Relaxed surfaces of ScO3H3 (R-3)

Miller indices refer to the conventional cell with roughly a = 11.1 Å, c = 6.7 Å. A slab's termination, or an adsorbate's site, needn't be the most stable one. Unless it was free, the lattice is the bulk crystal's, which may come from another functional.

A (02-21) slab (36 H, 36 O and 12 Sc atoms), relaxed in r2SCAN:
84
Lattice="7.8593 0 0 -0.0627 7.8591 0 0 0 26.7012" pbc="T T F"
H 0.181 7.151 6.597
H 2.399 7.028 7.331
O 0.487 7.126 7.502
O 3.344 7.13 7.546
H 5.831 0.156 7.758
H 3.278 1.789 7.832
H 5.818 2.435 8.566
O 5.867 0.371 8.699
O 3.303 1.97 8.78
O 5.815 3.388 8.789
H 1.52 1.956 8.945
O 0.546 1.969 9.056
Sc -0.046 7.744 9.286
Sc 3.814 7.703 9.313
Sc 3.9 3.808 9.557
Sc 7.706 3.806 9.565
O 1.868 4.449 9.745
H 1.875 5.436 9.783
H 6.181 5.815 9.903
O 7.166 5.778 9.937
O 4.442 5.747 10.049
O 1.875 7.278 10.035
H 4.413 5.827 11.029
H 1.841 7.342 11.013
H 7.335 1.428 11.339
O 4.418 0.535 11.374
H 5.399 0.47 11.373
O 7.302 0.454 11.364
H 4.291 2.111 11.406
O 4.302 3.13 11.406
H 6.13 3.201 11.435
O 7.114 3.234 11.444
H 1.863 4.316 11.684
H 7.165 5.828 11.798
O 1.838 4.294 12.66
O 7.138 5.801 12.784
H 1.817 6.225 12.757
O 1.834 7.203 12.775
O 4.423 5.792 12.869
H 5.411 5.797 12.908
Sc 3.804 3.835 13.351
Sc 7.734 3.835 13.351
Sc 3.773 7.764 13.351
Sc 7.702 7.764 13.351
H 2.197 1.872 13.794
O 3.185 1.878 13.832
O 5.774 0.466 13.926
H 5.791 1.444 13.944
O 0.471 1.869 13.917
O 5.771 3.375 14.041
H 0.444 1.841 14.903
H 5.746 3.353 15.018
O 0.495 4.435 15.257
H 1.478 4.468 15.266
O 3.306 4.539 15.296
H 3.318 5.559 15.295
O 3.191 7.135 15.327
O 0.306 7.215 15.338
H 2.209 7.199 15.328
H 0.273 6.241 15.362
H 5.768 0.327 15.689
H 3.196 1.843 15.672
O 5.733 0.391 16.667
O 3.166 1.922 16.652
O 0.443 1.892 16.764
H 1.427 1.854 16.798
H 5.733 2.233 16.918
O 5.74 3.221 16.956
Sc 3.709 3.861 17.144
Sc 7.762 3.863 17.136
Sc 3.732 7.825 17.389
Sc 7.592 7.784 17.415
O 7.063 5.701 17.645
H 6.088 5.713 17.756
O 1.793 4.281 17.913
O 4.305 5.699 17.921
O 1.741 7.298 18.003
H 1.79 5.234 18.135
H 4.33 5.88 18.869
H 1.777 7.514 18.943
O 4.264 0.539 19.155
O 7.121 0.544 19.199
H 5.21 0.641 19.37
H 7.427 0.518 20.104

A (02-21) slab (36 H, 36 O and 12 Sc atoms), relaxed in r2SCAN with the first 38 atoms held:
84
Lattice="7.8593 0 0 -0.0627 7.8591 0 0 0 26.3476" pbc="T T F"
H 4.45 5.886 10.988
H 1.89 7.399 11.039
O 4.486 0.577 11.379
H 5.469 0.564 11.398
O 7.364 0.607 11.4
H 7.384 1.594 11.391
H 4.343 2.304 11.397
O 4.363 3.291 11.387
H 6.257 3.334 11.389
O 7.24 3.321 11.408
H 1.914 4.358 11.749
H 7.213 5.871 11.799
O 1.897 4.378 12.736
O 7.193 5.882 12.782
H 1.883 6.273 12.779
O 1.894 7.255 12.766
O 4.478 5.873 12.884
H 5.465 5.863 12.911
Sc 3.867 3.898 13.359
Sc 7.797 3.898 13.359
Sc 3.836 7.827 13.359
Sc 7.765 7.827 13.359
H 2.269 1.933 13.806
O 3.256 1.923 13.833
H 5.851 1.523 13.938
O 0.541 1.914 13.935
O 5.839 0.54 13.951
O 5.837 3.418 13.981
H 0.52 1.925 14.918
H 5.819 3.438 14.968
O 0.494 4.474 15.309
H 1.476 4.462 15.328
O 3.371 4.505 15.33
H 3.391 5.492 15.32
H 0.35 6.202 15.326
O 0.37 7.189 15.317
H 2.265 7.232 15.319
O 3.248 7.219 15.338
H 3.467 5.528 7.237
H 0.4 6.267 7.212
H 1.602 4.505 7.338
H 2.329 7.324 7.259
O 0.637 4.613 7.536
O 3.298 4.61 7.543
O 0.557 7.195 7.507
O 3.289 7.276 7.472
H 5.943 0.286 7.734
H 3.27 1.957 7.882
O 5.918 0.388 8.695
H 5.895 2.472 8.656
O 3.34 1.973 8.847
O 5.89 3.417 8.892
H 1.589 1.978 9.044
O 0.61 1.98 9.127
Sc -0.004 3.957 9.323
Sc 3.907 3.963 9.314
Sc 0 7.825 9.313
Sc 3.852 7.793 9.279
O 4.498 5.874 10.018
H 6.24 5.902 9.976
H 1.934 5.438 10.066
O 7.22 5.897 10.095
O 1.932 7.358 10.068
O 1.926 4.465 10.194
H 5.84 0.46 15.588
H 3.258 1.947 15.57
O 5.84 0.423 16.617
O 3.272 1.962 16.584
H 5.822 2.365 17.029
O 0.47 1.947 17.13
H 1.452 1.923 17.09
O 5.82 3.338 17.146
Sc 7.726 7.763 17.14
Sc 3.879 0.003 17.152
Sc 3.77 3.895 17.18
Sc 7.814 3.981 17.192
O 7.144 5.862 17.796
H 6.161 5.85 17.861
O 4.36 5.865 17.906
O 1.857 4.375 17.964
O 1.828 7.451 17.977
H 1.879 5.323 18.192
H 4.276 5.936 18.871
H 1.89 7.707 18.909

A (11-20) slab (24 H, 24 O and 8 Sc atoms), relaxed in r2SCAN with the first 20 atoms held:
56
Lattice="6.7518 0 0 2.2506 6.4427 0 0 0 25.8091" pbc="T T F"
H 7.213 4.612 11.069
Sc 0 0 11.319
Sc 4.501 3.221 11.319
H 1.79 1.83 11.569
O 3.464 4.887 12.099
O 1.214 1.453 12.277
H 6.854 2.988 12.306
O 6.288 3.791 12.284
H 4.04 5.311 12.78
H 4.962 0.699 13.03
O 4.037 2.161 13.134
O 7.789 6.34 13.056
H 2.353 4.094 13.414
H 4.604 2.582 13.818
Sc 2.251 1.611 14.109
O 1.787 3.712 14.12
Sc 6.752 4.832 14.109
O 4.965 5.952 14.098
H 6.649 0.64 14.4
H 4.399 5.57 14.804
H 7.794 5.155 6.081
O 7.833 5.038 7.029
H 2.646 3.796 7.254
O 3.174 3.07 7.627
H 4.395 0.687 7.762
O 3.814 0.335 8.449
O 7.135 2.647 8.532
Sc 6.754 4.712 8.602
Sc 2.215 1.717 8.708
H 4.28 3.798 8.747
H 6.49 2.19 9.103
O 4.901 4.196 9.425
H 3.961 5.732 9.536
O 1.204 0.125 9.628
H 4.855 1.035 9.888
H 2.126 3.517 10.426
O 7.805 4.955 10.355
O 5.42 1.48 10.55
O 2.66 2.687 10.467
O 0.459 1.096 15.055
O 5.669 3.311 15.143
H 6.272 2.533 15.181
H 2.66 4.33 15.402
O 7.268 5.73 15.953
O 3.098 1.791 16.059
O 3.255 4.748 16.071
H 6.564 6.35 16.196
Sc 0.061 0.053 16.771
H 2.595 1.288 16.765
Sc 4.443 3.167 16.815
O 5.662 1.6 17.6
O 1.642 0.434 17.865
H 4.358 6.085 18.197
H 6.13 1.947 18.367
O 4.691 4.214 18.448
H 4.902 4.027 19.362

A (40-41) slab (60 H, 60 O and 20 Sc atoms), relaxed in r2SCAN:
140
Lattice="11.0703 0 0 5.4461 9.638 0 0 0 27.4132" pbc="T T F"
H 14.382 7.644 6.746
H 9.498 9.47 7.368
H 9.604 1.912 7.62
O 14.194 8.112 7.557
H 3.617 2.119 7.907
O 3.517 0.115 8.116
O 3.931 3.018 8.1
O 9.874 2.542 8.287
O 9.911 7.144 8.659
O 5.514 5.336 8.875
H 6.086 9.538 8.874
H 2.645 3.685 8.955
H 9.96 6.229 8.966
H 4.756 0.796 9.09
Sc 5.43 3.224 9.341
H 4.734 5.799 9.301
H 6.307 5.781 9.266
Sc 8.4 8.231 9.319
H 8.17 3.063 9.415
Sc 13.874 7.976 9.423
Sc 11.124 3.302 9.511
O 12.991 3.99 9.577
H 11.239 7.788 9.56
O 6.491 9.131 9.647
O 5.41 1.206 9.718
O 7.482 3.425 10.004
O 7.485 6.501 10.247
O 11.956 8.132 10.171
O 10.125 4.832 10.349
O 14.63 6.416 10.313
O 14.756 9.508 10.41
H 6.783 6.886 10.816
H 8.629 0.337 10.947
H 10.793 5.299 10.92
O 11.183 2.096 11.107
O 4.531 3.696 11.08
O 9.248 8.669 11.131
H 7.425 1.875 11.281
Sc 2.798 4.906 11.34
H 12.061 6.761 11.339
Sc 5.637 0.029 11.412
Sc 8.288 4.888 11.386
H 4.71 7.159 11.361
Sc 5.485 9.627 11.445
H 4.482 2.864 11.627
H 9.271 7.825 11.646
H 11.933 2.462 11.662
O 7.395 1.085 11.858
O 12.058 5.934 11.876
O 5.398 7.585 11.941
H 5.807 4.537 12.024
H 8.026 9.435 11.972
H 9.816 2.865 12.059
O 1.855 0.199 12.508
O 6.545 4.934 12.543
O 4.61 1.531 12.594
O 1.978 3.264 12.565
O 9.092 3.269 12.587
O 9.229 6.318 12.648
O 10.06 0.518 13.222
H 5.306 1.92 13.17
H 12.394 3.669 13.168
O 3.741 5.459 13.228
O 11.238 8.49 13.164
H 8.531 6.676 13.256
H 6.657 3.579 13.635
Sc 2.812 1.641 13.707
Sc 8.347 1.641 13.707
H 10.196 4.055 13.673
H 3.74 4.627 13.747
Sc 5.535 6.46 13.707
Sc 11.07 6.46 13.707
H 7.33 8.293 13.666
H 11.945 8.865 13.741
H 15.483 9.341 13.778
H 11.389 1.362 14.243
O 6.635 2.764 14.191
O 10.903 4.43 14.249
H 13.609 6.244 14.158
O 7.329 7.461 14.185
H 9.747 9.251 14.246
O 3.647 0.018 14.848
O 7.603 0.013 14.826
O 1.014 1.751 14.82
O 12.912 6.602 14.765
O 3.77 3.083 14.905
O 4.525 7.986 14.871
H 6.879 0.417 15.355
H 3.044 3.485 15.441
H 5.264 8.384 15.389
O 5.673 5.335 15.472
O 10.082 6.986 15.538
O 9.3 2.197 15.556
H 1.142 0.418 15.786
H 4.761 0.82 15.751
H 12.87 5.095 15.767
Sc 5.585 3.293 15.968
Sc 11.057 3.253 16.002
Sc 13.853 8.032 16.027
H 9.27 1.407 16.132
H 6.36 5.761 16.052
H 10.079 6.159 16.074
Sc 8.272 8.014 16.073
O 5.512 1.186 16.306
O 12.893 4.251 16.282
O 6.539 9.224 16.333
H 8.066 2.945 16.466
H 11.347 7.621 16.493
H 4.287 6.034 16.598
O 7.384 3.412 17.004
O 7.511 6.504 17.1
O 12.016 8.088 17.064
O 10.184 4.788 17.242
O 14.655 6.419 17.166
O 14.658 9.495 17.409
O 11.285 2.076 17.696
O 4.58 3.789 17.766
O 9.15 8.93 17.837
H 10.902 5.132 17.853
Sc 11.016 9.618 17.902
H 8.524 0.219 17.999
Sc 8.266 4.944 17.99
Sc 0.194 0.058 18.072
Sc 2.67 4.689 18.094
H 4.763 7.139 18.147
H 6.336 7.121 18.113
H 11.938 2.486 18.324
H 12.18 6.691 18.447
H 4.984 3.382 18.539
O 5.556 7.584 18.539
H 8.425 9.235 18.458
O 12.229 5.776 18.754
O 6.82 0.74 19.126
O 1.693 0.264 19.314
O 2.107 3.167 19.297
H 2.007 1.163 19.507
H 7.091 1.37 19.793
O 7.947 4.808 19.856
H 12.642 3.45 20.045
H 7.759 5.276 20.667

A (13-41) slab (60 H, 60 O and 20 Sc atoms), relaxed in r2SCAN with the first 57 atoms held:
140
Lattice="7.8593 0 0 3.8042 12.3962 0 0 0 28.658" pbc="T T F"
H 3.284 3.808 12.017
O 0.433 1.231 12.444
H 2.328 1.272 12.432
H 5.844 2.357 12.449
O 9.704 9.627 12.373
O 3.31 1.266 12.454
O 5.824 5.428 12.495
H 6.136 8.163 12.677
O 7.123 8.162 12.707
H 0.413 0.298 12.766
H 5.813 4.5 12.819
O 4.408 8.186 12.806
O 3.263 4.13 12.946
Sc 3.836 6.158 12.876
Sc 7.765 6.158 12.876
H 9.718 7.816 12.933
O 8.407 4.154 13.045
H 7.258 12.019 12.985
H 1.535 4.153 13.074
O 9.706 6.888 13.256
H 9.686 9.959 13.303
O 4.361 11.05 13.297
H 5.343 11.044 13.319
O 7.238 11.085 13.307
O 5.826 2.689 13.379
H 4.387 8.508 13.734
Sc 3.867 2.431 14.121
Sc 7.797 2.431 14.121
H 7.151 8.75 14.508
O 1.907 2.173 14.864
O 4.3 6.173 14.935
H 6.195 6.214 14.924
O 7.177 6.209 14.946
H 9.711 7.3 14.94
O 9.691 10.37 14.987
H 6.199 0.709 15.168
O 7.186 0.708 15.198
O 4.47 0.732 15.297
H 4.28 5.24 15.257
H 9.68 9.442 15.31
H 1.921 0.363 15.424
O 7.13 9.072 15.437
Sc 3.773 11.1 15.367
Sc 7.702 11.1 15.367
H 7.321 4.565 15.477
O 4.415 9.096 15.536
H 5.402 9.096 15.566
O 5.714 11.831 15.747
H 1.89 2.505 15.794
O 4.423 3.596 15.788
H 5.406 3.59 15.81
O 7.301 3.631 15.799
O 9.693 7.631 15.87
H 4.45 1.054 16.226
Sc 3.804 7.374 16.613
Sc 7.734 7.374 16.613
H 7.213 1.296 17
H 4.471 5.929 6.67
O 4.293 5.458 7.479
H 4.144 2.19 7.635
H 1.996 5.218 7.629
H 6.401 2.374 8.387
O 1.769 4.752 8.441
O 4.394 2.429 8.531
O 7.346 2.444 8.623
Sc 3.88 4.595 9.131
Sc 7.842 4.384 9.33
H 11.034 11.193 9.489
H 10.133 8.656 9.836
O 1.926 0.614 9.899
O 5.87 4.589 9.886
O 3.235 8.675 10.039
O 8.273 8.731 9.967
H 5.799 9.636 9.955
H 5.749 12.045 10.039
H 8.114 7.782 10.055
Sc 3.866 1.311 10.296
Sc 7.827 1.264 10.332
H 3.463 6.984 10.423
O 11.057 11.628 10.352
H 5.834 2.813 10.537
O 8.29 11.733 10.536
H 9.269 11.711 10.497
H 2.22 3.229 10.62
O 3.209 3.272 10.618
O 8.526 3.173 10.727
H 5.818 5.08 10.733
H 9.22 6.048 10.727
O 8.256 5.91 10.81
O 3.498 6.056 10.779
O 5.756 10.105 10.8
O 5.832 1.903 10.902
Sc 3.771 9.827 11.511
Sc 7.783 9.889 11.463
H 8.438 3.558 11.635
H 5.692 12.304 17.421
O 5.789 7.153 17.485
O 11.046 11.134 17.523
O 8.184 11.241 17.507
H 10.067 11.21 17.463
Sc 7.707 3.624 17.739
Sc 3.894 3.67 17.736
H 2.261 5.627 17.743
O 1.884 3.038 17.845
O 3.241 5.649 17.795
O 8.335 5.63 17.843
H 8.143 10.319 17.793
O 7.152 1.663 17.91
H 3.283 9.65 17.922
O 4.491 1.743 18.045
H 5.478 1.691 18.039
H 1.878 2.071 18.064
H 5.81 5.284 18.184
O 1.861 0.276 18.342
O 5.803 4.319 18.348
H 9.339 8.51 18.327
O 3.272 8.681 18.272
H 5.755 7.495 18.39
O 8.355 8.415 18.4
H 8.41 6.019 18.72
Sc 3.787 0.13 19.188
Sc 7.791 0.06 19.181
H 3.228 6.227 19.917
O 9.588 12.145 19.988
O 6.941 10.676 20.108
Sc 3.633 8.708 20.225
Sc 7.715 8.947 20.223
H 5.945 10.713 20.233
O 5.856 8.046 20.435
O 4.352 10.686 20.451
O 3.223 6.866 20.642
O 0.37 1.155 20.714
O 3.246 1.249 20.713
H 5.629 7.151 20.721
H 9.632 10.433 20.695
H 5.832 0.289 20.787
O 9.591 9.453 20.841
H 1.311 1.348 20.878
H 4.319 11.234 21.247
H 3.594 1.671 21.496
